Relaxed structures from a DFT study of interstitial O near the interface of ZrO2/SiO2 on Si(001)

They can include metastable forms and reference structures, such as a clean host or a free molecule. Learned potentials proposed many of the starting structures, and made any amorphous part.

A periodic cell (H4O131Si122Zr33), relaxed in r2SCAN:
290
Lattice="10.8885 0 0 0 10.8885 0 1.0815 -0.3679 38.1182" pbc="T T T"
O 2.89 2.743 0.172
O 8.336 8.12 0.227
Si 4.061 3.875 0.321
Si 9.48 9.275 0.292
Si 1.623 1.749 0.438
Si 2.015 7.046 0.376
Si 4.117 9.385 0.436
Si 7.222 6.974 0.525
Si 7.533 1.806 0.579
Si 9.205 3.584 0.625
Si 2.846 0.056 1.631
Si 0.261 8.147 1.56
Si 8.498 0.027 1.734
Si 5.699 2.786 1.675
Si 3.038 5.473 1.742
Si 8.329 5.386 1.823
Si 5.648 8.197 1.764
Si 0.122 2.768 1.876
Si 4.291 1.381 2.996
Si 9.803 6.798 3.021
Si 1.548 9.533 3.017
Si 1.575 4.164 3.096
Si 7.048 9.579 3.068
Si 9.799 1.3 3.215
Si 6.946 4.105 3.185
Si 4.353 6.811 3.152
Si 5.643 0.03 4.409
Si 2.944 2.741 4.397
Si 2.926 8.194 4.412
Si 8.417 8.17 4.391
Si 8.366 2.708 4.468
Si 0.228 5.493 4.468
Si 0.27 10.837 4.513
Si 5.657 5.469 4.555
Si 1.619 1.373 5.811
Si 6.995 1.364 5.809
Si 4.264 4.082 5.827
Si 9.747 4.093 5.804
Si 1.582 6.849 5.81
Si 7.069 6.838 5.827
Si 4.298 9.546 5.791
Si 9.747 9.499 5.82
Si 8.373 -0.004 7.142
Si 2.961 0.019 7.187
Si 0.226 2.727 7.16
Si 5.647 2.73 7.166
Si 2.921 5.471 7.163
Si 8.402 5.451 7.191
Si 0.215 8.16 7.192
Si 5.673 8.191 7.165
Si 9.727 1.36 8.507
Si 1.572 4.114 8.522
Si 7.008 4.083 8.529
Si 4.304 6.808 8.522
Si 1.579 9.529 8.53
Si 7.037 9.545 8.535
Si 4.323 1.38 8.554
Si 9.753 6.807 8.567
Si 5.701 0.023 9.9
Si 11.064 -0.023 9.864
Si 8.355 2.705 9.884
Si 2.962 2.782 9.871
Si 5.656 5.444 9.895
Si 11.104 5.439 9.917
Si 2.957 8.177 9.888
Si 8.375 8.174 9.912
Si 1.568 1.379 11.111
Si 9.69 4.081 11.232
Si 4.359 9.534 11.23
Si 7.033 1.357 11.321
Si 4.324 4.102 11.31
Si 1.591 6.816 11.252
Si 6.996 6.811 11.26
Si 9.713 9.534 11.303
Si 2.972 0.082 12.439
Si 11.065 2.652 12.475
Si 2.968 5.509 12.643
Si 8.343 5.453 12.617
Si 11.114 8.166 12.616
Si 8.333 -0.042 12.733
Si 5.683 2.724 12.698
Si 5.684 8.179 12.665
Si 1.533 4.037 13.757
Si 1.673 9.601 13.783
Si 4.283 1.307 13.972
Si 9.786 1.32 13.97
Si 9.735 6.808 13.973
Si 7.016 4.113 14.078
Si 4.257 6.915 14.083
Si 7.003 9.478 14.192
Si 2.626 2.507 15.111
Si 10.939 5.177 15.119
Si 0.558 0.174 15.202
Si 8.73 2.957 15.245
Si 3.281 8.767 15.261
Si 5.097 10.395 15.282
Si 5.847 5.762 15.354
Si 8.239 7.842 15.497
O 1.569 1.379 15.65
O 9.848 4.076 15.728
O 7.058 6.76 15.811
H 0.842 5.808 16.199
O 3.054 3.311 16.457
O 8.183 2.179 16.577
O 11.197 10.236 16.601
H 5.373 -0.061 16.683
O 2.49 8.643 16.725
O 5.092 5.412 16.757
O 8.91 8.108 16.981
Si 1.283 9.353 17.573
O 6.465 3.56 17.913
Si 2.574 3.378 18.002
O 10.015 5.92 18.018
Si 7.848 2.729 18.064
O 1.053 3.984 18.104
Si 5.296 4.651 18.16
Si 9.779 7.512 18.227
O 11.224 8.238 18.262
O 2.637 1.903 18.633
O 9.21 3.488 18.554
O 3.813 4.205 18.678
Si 10.491 4.508 18.678
O 1.963 10.256 18.73
O 7.43 1.542 19.053
O 5.926 5.577 19.329
Si 2.043 0.747 19.577
O 8.995 7.759 19.652
O 11.426 1.231 19.966
O 6.601 10.124 20.052
O 10.732 4.764 20.249
Si 7.495 0.578 20.337
O 9.083 0.255 20.521
Si 6.36 5.212 20.848
O 2.923 0.564 20.918
Si 10.356 1.018 21.135
O 7.813 4.573 21.123
Si 9.195 8.021 21.246
Zr 5.94 8.835 21.384
O 5.274 4.165 21.483
O 6.338 6.685 21.545
O 10.387 8.971 21.59
O 7.038 1.234 21.734
O 3.236 5.757 21.724
O 10.005 2.415 21.945
Zr 9.717 4.468 21.861
O 4.083 8.242 21.934
O 9.332 6.617 22.108
O 7.85 8.606 22.061
O 2.855 3.132 22.21
Si 3.881 4.365 22.247
O 1.5 7.646 22.266
O 10.995 0.276 22.433
Si 2.984 7.173 22.452
O 5.28 10.343 22.66
Zr 3.174 1.025 22.834
O 11.294 4.796 23.212
Zr 11.545 9.222 23.204
Zr 7.579 6.655 23.363
O 2.546 9.959 23.385
Zr 6.551 0.865 23.642
O 4.88 1.983 23.732
O 1.602 1.79 23.821
O 3.836 4.601 23.9
O 6.455 5.036 23.873
O 8.849 4.879 23.986
Zr 10.416 1.518 24.076
O 8.393 1.994 24.095
O 3.323 7.198 24.122
O 5.868 7.648 24.075
Zr 1.851 3.805 24.237
Zr 4.397 9.209 24.237
Zr 10.421 6.025 24.802
O 8.724 7.476 24.83
O 11.458 7.837 24.797
O 10.646 10.586 24.868
Zr 5.018 5.951 25.043
O 6.218 10.135 24.975
Zr 7.508 3.635 25.1
O 3.717 0.307 25.224
O 10.982 3.064 25.355
O 1.367 5.46 25.56
O 6.578 1.666 25.682
Zr 4.545 2.213 25.932
O 2.703 3.013 26.006
O 5.595 4.035 25.982
Zr 2.123 7.286 26.143
O 3.725 8.718 26.149
O 6.692 6.272 26.391
O 3.754 5.999 26.618
O 8.553 9.79 26.581
O 9.752 5.982 26.672
Zr 8.274 7.62 26.84
Zr 6.755 -0.237 26.878
Zr 10.489 10.331 26.939
O 1.474 0.744 27.042
O 7.994 3.74 27.015
O 1.317 9.095 27.042
Zr 3.038 10.425 27.054
O 9.926 1.414 27.171
Zr 0.924 2.688 27.26
O 4.735 0.807 27.514
O 6.487 8.797 27.717
Zr 6.488 4.897 27.958
O 9.997 8.038 27.982
O 1.823 6.773 28.221
O 10.387 3.909 28.327
O 7.278 1.094 28.351
O 4.933 3.514 28.404
Zr 8.887 2.47 28.534
O 2.238 3.7 28.472
Zr 3.329 5.399 28.592
O 8.005 6.213 28.631
Zr 9.933 5.88 28.815
O 5.194 6.333 28.966
O 2.858 9.558 29.044
O 10.617 10.327 29.054
Zr 0.844 8.517 29.157
Zr 5.624 1.846 29.374
O 7.284 3.477 29.543
O 0.877 1.859 29.561
Zr 5.762 8.265 29.555
O 5.415 10.424 29.857
O 3.745 1.446 30.064
O 10.816 7.058 30.223
Zr 2.368 2.905 30.414
O 9.222 1.879 30.451
O 3.152 4.897 30.497
O 7.359 8.147 30.596
Zr 3.604 10.305 30.718
Zr 10.883 0.491 30.786
O 9.54 4.679 30.926
O 0.967 9.434 31.07
O 4.506 8.448 31.214
O 5.804 2.606 31.426
O 2.183 7.047 31.421
Zr 7.924 3.291 31.551
O 1.989 0.912 31.831
O 1.077 3.833 31.778
Si 7.705 8.466 32.136
Si 10.579 4.58 32.151
O 7.118 5.02 32.245
Zr 11.146 7.935 32.334
O 3.448 3.372 32.385
O 9.163 7.946 32.436
O 9.839 0.117 32.482
O 7.403 10.018 32.456
Zr 2.577 5.271 32.563
Si 4.841 2.665 32.744
O 7.778 1.763 32.815
O 11.195 5.896 32.847
O 2.439 7.428 32.812
O 3.29 9.898 32.936
Si 8.361 0.294 33.104
O 4.337 1.166 33.143
O 4.785 6.039 33.13
O 6.569 7.661 33.072
Si 2.816 0.541 33.206
O 9.822 3.618 33.261
Si 6.427 5.967 33.31
Zr 4.358 8.13 33.307
O 5.475 3.404 34.062
O 11.158 8.816 34.134
O 1.981 0.818 34.526
O 2.495 5.254 34.556
O 8.198 0.087 34.721
O 7.226 5.83 34.722
Si 10.029 3.457 34.915
O 3.522 7.642 35.044
O 11.552 2.919 35.278
O 8.841 2.508 35.43
O 3.519 2.6 35.549
O 9.673 4.919 35.499
O 9.29 7.472 35.458
Si 1.998 1.997 35.647
Si 5.14 2.869 35.586
Si 2.485 6.473 35.609
Si 10.772 8.182 35.553
O 6.221 1.639 35.731
Si 8.525 6.064 35.688
Si 7.824 1.278 35.751
O 11.883 7.047 35.87
O 5.463 3.86 36.843
O 10.821 9.237 36.818
O 1.898 1.295 37.107
O 2.877 5.895 37.079
O 8.18 0.8 37.244
O 7.89 5.996 37.182
H 5.849 9.586 37.341
H 10.775 3.643 37.417
O 4.118 7.883 38.069

A periodic cell (H4O131Si122Zr33, charge -2), relaxed in HSE06:
290
Lattice="10.8885 0 0 0 10.8885 0 1.0815 -0.3679 38.1182" pbc="T T T"
O 3.046 8.22 0.03
O 2.902 2.705 0.262
Si 4.09 3.818 0.324
O 8.344 8.077 0.29
Si 9.49 9.226 0.27
Si 2.021 7.01 0.404
Si 1.646 1.696 0.474
Si 7.207 6.949 0.534
Si 4.129 9.352 0.479
Si 7.545 1.738 0.555
Si 9.202 3.532 0.671
Si 0.264 8.113 1.574
Si 2.858 0.017 1.677
Si 5.72 2.727 1.679
Si 3.058 5.427 1.747
Si 8.515 10.866 1.733
Si 8.316 5.348 1.835
Si 5.657 8.165 1.805
Si 0.13 2.718 1.903
Si 4.307 1.346 3.02
Si 9.801 6.761 3.027
Si 1.544 9.493 3.042
Si 1.59 4.126 3.104
Si 7.065 9.548 3.087
Si 9.8 1.252 3.23
Si 6.947 4.059 3.196
Si 4.356 6.767 3.171
Si 5.656 -0.005 4.428
Si 2.953 2.707 4.413
Si 8.425 8.132 4.406
Si 2.927 8.154 4.429
Si 8.371 2.669 4.478
Si 0.233 5.456 4.47
Si 0.271 10.797 4.535
Si 5.659 5.425 4.57
Si 1.623 1.34 5.822
Si 7 1.333 5.827
Si 4.266 4.049 5.847
Si 9.754 4.059 5.81
Si 1.58 6.812 5.823
Si 7.073 6.801 5.838
Si 4.303 9.511 5.801
Si 9.749 9.462 5.84
Si 2.966 -0.013 7.197
Si 8.377 -0.035 7.158
Si 0.231 2.695 7.169
Si 5.652 2.699 7.183
Si 2.921 5.44 7.177
Si 8.409 5.417 7.198
Si 0.219 8.125 7.207
Si 5.676 8.156 7.175
Si 9.73 1.332 8.518
Si 1.572 4.083 8.535
Si 7.015 4.054 8.54
Si 4.304 6.781 8.533
Si 1.582 9.501 8.539
Si 7.037 9.516 8.546
Si 4.322 1.352 8.566
Si 9.755 6.774 8.58
Si 5.701 -0.002 9.91
Si 11.069 -0.049 9.872
Si 8.361 2.679 9.898
Si 2.962 2.755 9.885
Si 5.659 5.417 9.9
Si 11.106 5.408 9.93
Si 8.377 8.146 9.919
Si 2.959 8.154 9.899
Si 1.564 1.354 11.126
Si 4.356 9.516 11.242
Si 7.032 1.335 11.331
Si 4.326 4.081 11.316
Si 9.694 4.053 11.252
Si 1.591 6.792 11.258
Si 6.996 6.786 11.262
Si 9.715 9.509 11.307
Si 2.969 0.062 12.456
Si 11.067 2.624 12.5
Si 8.34 5.433 12.623
Si 2.976 5.495 12.647
Si 11.111 8.139 12.619
Si 8.334 -0.066 12.734
Si 5.684 2.709 12.706
Si 5.685 8.158 12.662
Si 1.545 4.025 13.763
Si 1.667 9.572 13.79
Si 4.28 1.298 13.982
Si 9.772 1.291 13.989
Si 9.724 6.792 13.979
Si 7.012 4.104 14.086
Si 4.264 6.909 14.085
Si 7.003 9.45 14.183
Si 2.623 2.498 15.136
Si 10.94 5.164 15.112
Si 0.55 0.139 15.212
Si 8.717 2.94 15.258
Si 3.288 8.761 15.267
Si 5.105 10.379 15.267
Si 5.842 5.755 15.371
Si 8.236 7.834 15.515
O 1.552 1.361 15.577
O 9.851 4.053 15.677
O 7.056 6.751 15.82
H 0.852 5.792 16.181
O 2.993 3.231 16.521
O 8.164 2.195 16.591
O 11.251 10.251 16.633
H 5.396 -0.088 16.666
O 5.04 5.401 16.735
O 2.526 8.66 16.733
O 8.923 8.159 16.963
Si 1.339 9.376 17.622
O 6.428 3.587 17.867
O 10.002 5.973 17.921
Si 7.816 2.772 18.079
Si 2.494 3.36 18.068
O 1.002 4.031 18.107
Si 5.245 4.65 18.158
Si 9.796 7.553 18.224
O 11.256 8.252 18.243
O 9.162 3.578 18.511
O 3.771 4.184 18.669
Si 10.445 4.592 18.682
O 2.461 1.926 18.765
O 2.054 10.256 18.761
O 7.383 1.6 19.061
O 5.859 5.599 19.298
O 9.036 7.799 19.638
Si 2.035 0.695 19.733
O 6.476 10.185 20.011
O 11.404 0.924 20.188
O 10.659 4.948 20.212
Si 7.42 0.598 20.332
O 8.981 0.189 20.464
Si 6.266 5.294 20.847
O 2.981 0.602 21.018
O 7.724 4.708 21.135
Si 10.171 0.99 21.22
Si 9.211 8.087 21.247
Zr 5.88 8.906 21.383
O 9.808 2.532 21.515
O 5.179 4.248 21.468
O 6.222 6.774 21.5
O 10.381 9.071 21.573
O 7.012 1.257 21.731
O 3.152 5.815 21.745
Zr 9.652 4.455 21.821
O 4.026 8.309 21.887
O 7.816 8.633 21.982
O 9.35 6.694 22.119
O 2.809 3.191 22.303
Si 3.822 4.443 22.298
O 1.448 7.745 22.281
Si 2.925 7.255 22.441
O 10.529 0.4 22.693
O 5.288 10.372 22.671
Zr 3.161 1.118 22.978
O 11.207 4.711 23.161
Zr 11.486 9.347 23.233
Zr 7.536 6.699 23.294
O 2.49 10.032 23.393
Zr 6.524 0.916 23.649
O 4.916 2.063 23.66
O 1.462 1.797 23.829
O 3.797 4.697 23.928
O 8.797 4.914 23.89
O 6.411 5.124 23.853
O 8.461 2.044 24.106
O 3.302 7.286 24.096
O 5.83 7.695 24.058
Zr 4.37 9.264 24.221
Zr 1.801 3.821 24.256
Zr 10.4 1.457 24.569
Zr 10.397 6.087 24.634
O 11.4 7.9 24.729
O 8.645 7.467 24.773
Zr 7.488 3.685 25.019
O 6.171 10.187 24.975
O 10.728 10.434 25.013
O 3.701 0.459 25.143
Zr 4.996 6.021 25.064
O 1.366 5.557 25.34
O 11.048 3.17 25.498
O 6.561 1.738 25.627
O 5.611 4.137 25.947
O 2.753 3.069 25.992
Zr 2.068 7.337 26.032
Zr 4.629 2.322 26.111
O 3.668 8.831 26.075
O 6.658 6.292 26.411
O 9.796 6.028 26.512
O 3.697 6.144 26.637
O 8.475 9.701 26.552
Zr 8.26 7.568 26.819
O 1.399 0.84 26.908
O 9.818 1.321 26.93
O 8.031 3.726 26.908
Zr 6.673 10.554 26.894
O 1.361 9.094 27.049
Zr 10.397 10.157 27.033
Zr 2.959 10.541 26.962
Zr 1.09 2.784 27.351
O 4.759 0.692 27.46
O 6.386 8.747 27.726
Zr 6.539 4.843 27.92
O 1.37 6.585 27.919
O 9.995 8.111 27.908
O 5.151 3.161 28.127
O 7.343 0.997 28.292
O 10.421 3.917 28.266
Zr 8.903 2.427 28.366
O 2.409 3.875 28.474
O 8.185 6.11 28.501
Zr 10.184 5.965 28.587
Zr 3.234 5.846 28.687
O 5.293 6.131 28.984
O 2.593 10.274 29.004
Zr 1.181 8.506 29.106
O 10.712 10.305 29.063
O 3.249 7.824 29.158
Zr 5.691 1.677 29.373
O 1.012 1.969 29.479
O 7.348 3.412 29.48
Zr 5.489 8.207 29.494
O 5.316 10.458 29.749
O 3.813 1.594 30.144
O 11.078 7.067 30.181
O 9.334 1.829 30.273
Zr 2.45 3.068 30.364
O 7.151 8.132 30.501
O 2.893 5.175 30.552
Zr 10.982 0.54 30.669
Zr 3.52 10.416 30.697
O 1.2 9.373 31.044
O 9.629 4.542 31.055
O 4.549 8.677 31.303
O 5.944 2.456 31.432
Zr 7.995 3.289 31.447
O 1.993 0.923 31.811
O 1.186 3.709 31.915
Si 7.69 8.442 31.981
O 3.665 3.498 32.215
Si 10.695 4.493 32.236
Zr 11.186 7.93 32.21
O 9.203 7.967 32.163
O 7.107 4.935 32.258
O 9.981 0.054 32.368
O 7.519 10.014 32.365
O 2.488 7.277 32.488
Zr 2.627 5.262 32.645
O 8.033 1.773 32.732
Si 4.917 2.625 32.678
O 11.314 5.89 32.748
Si 8.509 0.262 32.997
O 6.655 7.623 33.002
O 4.269 1.195 33.121
O 3.17 9.906 33.061
Si 2.759 0.554 33.21
O 4.81 6.026 33.182
Zr 4.108 8.068 33.211
Si 6.456 5.981 33.272
O 10 3.646 33.449
O 5.508 3.304 34.056
O 11.153 8.68 34.096
O 1.916 0.914 34.513
O 8.329 0.09 34.638
O 2.474 5.224 34.626
O 7.243 5.794 34.709
Si 10.104 3.47 35.059
O 3.453 7.642 35.111
O 8.934 2.469 35.528
O 11.617 2.965 35.505
O 9.267 7.439 35.476
Si 10.765 8.108 35.528
O 3.586 2.52 35.621
Si 5.207 2.777 35.566
Si 2.471 6.47 35.642
Si 7.921 1.219 35.71
O 6.313 1.57 35.718
Si 2.041 1.987 35.707
O 9.649 4.894 35.676
Si 8.49 6.041 35.707
O 11.845 6.982 35.944
O 10.803 9.181 36.805
O 5.517 3.748 36.859
O 1.964 1.208 37.142
O 2.862 5.873 37.127
O 8.226 0.714 37.227
O 7.818 6.033 37.201
H 5.86 9.56 37.393
H 10.807 3.626 37.498

A periodic cell (H4O131Si122Zr33, charge -1, net moment 1 μB), relaxed in HSE06:
290
Lattice="10.8885 0 0 0 10.8885 0 1.0815 -0.3679 38.1182" pbc="T T T"
O 3.049 8.219 0.04
O 2.902 2.712 0.29
Si 4.09 3.821 0.308
O 8.348 8.081 0.318
Si 9.491 9.227 0.254
Si 2.024 7.007 0.386
Si 1.646 1.698 0.465
Si 7.552 1.742 0.536
Si 7.21 6.948 0.523
Si 4.135 9.355 0.464
Si 9.21 3.538 0.656
Si 0.269 8.114 1.582
Si 2.865 0.018 1.677
Si 8.516 -0.017 1.737
Si 5.726 2.728 1.682
Si 8.323 5.346 1.836
Si 3.059 5.428 1.755
Si 5.659 8.168 1.804
Si 0.129 2.72 1.906
Si 4.311 1.349 3.014
Si 9.804 6.761 3.022
Si 1.549 9.497 3.038
Si 1.592 4.125 3.099
Si 7.068 9.548 3.08
Si 9.801 1.256 3.229
Si 6.95 4.062 3.194
Si 4.358 6.772 3.167
Si 5.661 -0.002 4.431
Si 2.957 2.707 4.42
Si 8.428 8.132 4.411
Si 2.93 8.159 4.436
Si 8.373 2.673 4.487
Si 0.235 5.455 4.476
Si 0.273 10.799 4.539
Si 5.66 5.426 4.573
Si 1.624 1.341 5.822
Si 7.003 1.334 5.829
Si 4.269 4.051 5.847
Si 9.756 4.061 5.812
Si 1.583 6.812 5.822
Si 7.073 6.801 5.837
Si 4.307 9.515 5.801
Si 9.753 9.463 5.84
Si 2.968 -0.012 7.203
Si 8.38 -0.036 7.165
Si 0.233 2.696 7.177
Si 5.654 2.7 7.19
Si 2.923 5.44 7.184
Si 8.409 5.417 7.205
Si 0.221 8.125 7.213
Si 5.678 8.158 7.181
Si 9.732 1.333 8.521
Si 1.574 4.083 8.539
Si 7.016 4.054 8.543
Si 4.307 6.782 8.535
Si 1.584 9.501 8.54
Si 7.038 9.516 8.549
Si 4.323 1.353 8.569
Si 9.756 6.775 8.582
Si 5.702 -0.002 9.917
Si 11.07 -0.05 9.88
Si 8.362 2.678 9.907
Si 2.962 2.754 9.894
Si 5.66 5.416 9.908
Si 11.106 5.408 9.937
Si 8.378 8.145 9.927
Si 2.961 8.154 9.905
Si 1.566 1.352 11.131
Si 4.358 9.514 11.244
Si 7.032 1.334 11.336
Si 4.328 4.08 11.321
Si 9.695 4.053 11.256
Si 1.592 6.792 11.26
Si 6.997 6.785 11.268
Si 9.715 9.508 11.311
Si 2.97 0.06 12.467
Si 11.068 2.623 12.51
Si 8.341 5.43 12.636
Si 11.111 8.136 12.627
Si 8.333 -0.069 12.742
Si 5.685 2.708 12.716
Si 2.976 5.495 12.653
Si 5.686 8.158 12.671
Si 1.544 4.027 13.764
Si 1.668 9.566 13.792
Si 4.282 1.296 13.989
Si 9.772 1.287 13.992
Si 9.726 6.79 13.985
Si 7.012 4.102 14.094
Si 4.262 6.909 14.087
Si 7.003 9.449 14.189
Si 2.621 2.501 15.144
Si 10.944 5.164 15.127
Si 0.55 0.133 15.223
Si 8.718 2.933 15.272
Si 3.287 8.76 15.279
Si 5.108 10.381 15.28
Si 5.838 5.754 15.383
Si 8.239 7.832 15.527
O 1.55 1.36 15.564
O 9.855 4.048 15.671
O 7.056 6.749 15.812
H 0.861 5.792 16.19
O 2.986 3.237 16.521
O 8.166 2.184 16.596
O 11.255 10.244 16.635
H 5.404 -0.086 16.676
O 5.027 5.409 16.738
O 2.523 8.652 16.735
O 8.926 8.161 16.965
Si 1.34 9.37 17.635
O 6.434 3.601 17.836
O 10 5.971 17.91
Si 7.811 2.775 18.086
Si 2.49 3.36 18.076
O 1 4.035 18.106
Si 5.245 4.65 18.163
Si 9.795 7.547 18.234
O 11.256 8.246 18.245
O 9.162 3.578 18.502
O 3.773 4.178 18.668
Si 10.442 4.594 18.688
O 2.456 1.92 18.754
O 2.063 10.254 18.759
O 7.359 1.614 19.067
O 5.863 5.597 19.297
O 9.03 7.795 19.638
Si 2.038 0.694 19.736
O 6.474 10.187 20.005
O 11.405 0.916 20.182
O 10.653 4.959 20.211
Si 7.415 0.599 20.332
O 8.98 0.199 20.443
Si 6.268 5.294 20.85
O 2.989 0.606 21.014
O 7.725 4.7 21.124
Si 10.168 0.991 21.212
Si 9.206 8.089 21.249
Zr 5.878 8.91 21.383
O 9.812 2.536 21.499
O 5.177 4.25 21.464
O 6.228 6.776 21.497
O 10.379 9.074 21.562
O 7.016 1.253 21.734
O 3.149 5.815 21.741
Zr 9.647 4.456 21.826
O 4.025 8.308 21.88
O 7.814 8.639 21.983
O 9.344 6.695 22.117
O 2.808 3.191 22.3
Si 3.82 4.444 22.296
O 1.447 7.749 22.271
Si 2.922 7.256 22.436
O 10.521 0.402 22.686
O 5.285 10.373 22.669
Zr 3.16 1.121 22.98
O 11.205 4.714 23.159
Zr 11.483 9.349 23.226
Zr 7.532 6.705 23.299
O 2.486 10.034 23.386
Zr 6.523 0.916 23.652
O 4.916 2.065 23.662
O 1.457 1.799 23.825
O 6.409 5.126 23.849
O 3.794 4.698 23.926
O 8.794 4.916 23.886
O 8.459 2.05 24.101
O 3.297 7.288 24.091
O 5.825 7.697 24.056
Zr 4.365 9.265 24.217
Zr 1.797 3.822 24.254
Zr 10.396 1.458 24.565
Zr 10.395 6.088 24.633
O 11.399 7.899 24.721
O 8.645 7.47 24.774
Zr 7.486 3.687 25.017
O 6.165 10.188 24.974
O 10.723 10.434 25.007
O 3.694 0.462 25.136
Zr 4.992 6.022 25.063
O 1.363 5.558 25.34
O 11.044 3.172 25.495
O 6.561 1.738 25.627
O 5.608 4.137 25.945
O 2.749 3.07 25.99
Zr 2.065 7.341 26.025
Zr 4.627 2.323 26.104
O 3.664 8.835 26.071
O 6.658 6.289 26.407
O 9.793 6.027 26.511
O 8.47 9.702 26.547
O 3.694 6.149 26.637
Zr 8.254 7.57 26.819
O 1.389 0.845 26.9
O 9.81 1.321 26.923
O 8.027 3.725 26.907
Zr 6.667 10.55 26.893
O 1.355 9.097 27.04
Zr 10.391 10.159 27.026
Zr 2.951 10.546 26.953
Zr 1.087 2.789 27.345
O 4.752 0.693 27.454
O 6.39 8.738 27.722
Zr 6.535 4.843 27.918
O 1.369 6.592 27.918
O 9.992 8.112 27.905
O 5.146 3.158 28.126
O 7.338 0.991 28.293
O 10.417 3.916 28.266
Zr 8.896 2.426 28.357
O 2.407 3.881 28.473
O 8.182 6.109 28.501
Zr 10.179 5.963 28.578
Zr 3.23 5.853 28.683
O 5.288 6.131 28.981
O 2.574 10.283 28.993
Zr 1.174 8.509 29.095
O 10.705 10.305 29.061
O 3.249 7.835 29.163
Zr 5.683 1.671 29.363
O 1.012 1.971 29.479
O 7.342 3.408 29.477
Zr 5.49 8.207 29.49
O 5.301 10.442 29.732
O 3.81 1.584 30.148
O 11.073 7.07 30.181
O 9.329 1.828 30.272
Zr 2.452 3.067 30.357
O 7.153 8.133 30.501
O 2.891 5.179 30.553
Zr 10.978 0.542 30.66
Zr 3.505 10.402 30.682
O 1.21 9.37 31.038
O 9.626 4.534 31.064
O 4.552 8.673 31.309
O 5.947 2.44 31.43
Zr 7.994 3.28 31.436
O 1.992 0.914 31.811
O 1.19 3.705 31.915
Si 7.691 8.441 31.98
O 3.67 3.498 32.209
Si 10.699 4.488 32.236
Zr 11.187 7.924 32.191
O 9.204 7.967 32.169
O 7.106 4.927 32.258
O 9.984 0.05 32.365
O 7.518 10.013 32.368
O 2.489 7.275 32.493
Zr 2.631 5.261 32.634
O 8.038 1.775 32.743
Si 4.917 2.618 32.67
O 11.316 5.887 32.746
Si 8.513 0.26 32.99
O 6.658 7.619 33.003
O 4.266 1.2 33.138
O 3.173 9.901 33.075
Si 2.76 0.549 33.207
O 4.811 6.023 33.185
Zr 4.113 8.068 33.203
Si 6.456 5.977 33.264
O 10.013 3.642 33.458
O 5.51 3.302 34.052
O 11.161 8.672 34.092
O 1.916 0.915 34.513
O 8.336 0.085 34.638
O 2.469 5.214 34.626
O 7.245 5.79 34.708
Si 10.11 3.469 35.061
O 3.461 7.637 35.123
O 8.944 2.466 35.545
O 11.621 2.965 35.525
O 9.272 7.435 35.488
Si 10.773 8.099 35.515
O 3.592 2.515 35.64
Si 5.21 2.771 35.553
Si 2.474 6.465 35.63
Si 7.927 1.217 35.699
O 6.319 1.572 35.726
Si 2.044 1.987 35.7
O 9.651 4.889 35.689
Si 8.494 6.037 35.696
O 11.852 6.983 35.962
O 10.803 9.18 36.801
O 5.519 3.747 36.855
O 1.967 1.206 37.144
O 2.865 5.862 37.124
O 8.224 0.707 37.225
O 7.821 6.033 37.2
H 5.861 9.56 37.376
H 10.832 3.65 37.498
